Relaxed crystal structures

Ho3WO7 (C2221), relaxed in r2SCAN+U:
{"group": "C222_1", "cell": {"a": 7.395, "b": 10.398, "c": 7.361}, "sites": [["Ho", "4a", 0.0178, 0, 0], ["Ho", "8c", 0.2325, 0.2663, 0.753], ["W", "4a", 0.5009, 0, 0], ["O", "4b", 0, 0.1316, 0.25], ["O", "4b", 0, 0.5762, 0.25], ["O", "4b", 0, 0.8641, 0.25], ["O", "8c", 0.1928, 0.3753, 0.0323], ["O", "8c", 0.2033, 0.3782, 0.4734]]}

Cr2WO6 (P42/mnm), relaxed in r2SCANh:
{"group": "P4_2/mnm", "cell": {"a": 4.576, "c": 8.843}, "sites": [["Cr", "4e", 0, 0, 0.3352], ["W", "2a", 0, 0, 0], ["O", "4f", 0.2988, 0.2988, 0], ["O", "8j", 0.3047, 0.3047, 0.3398]]}
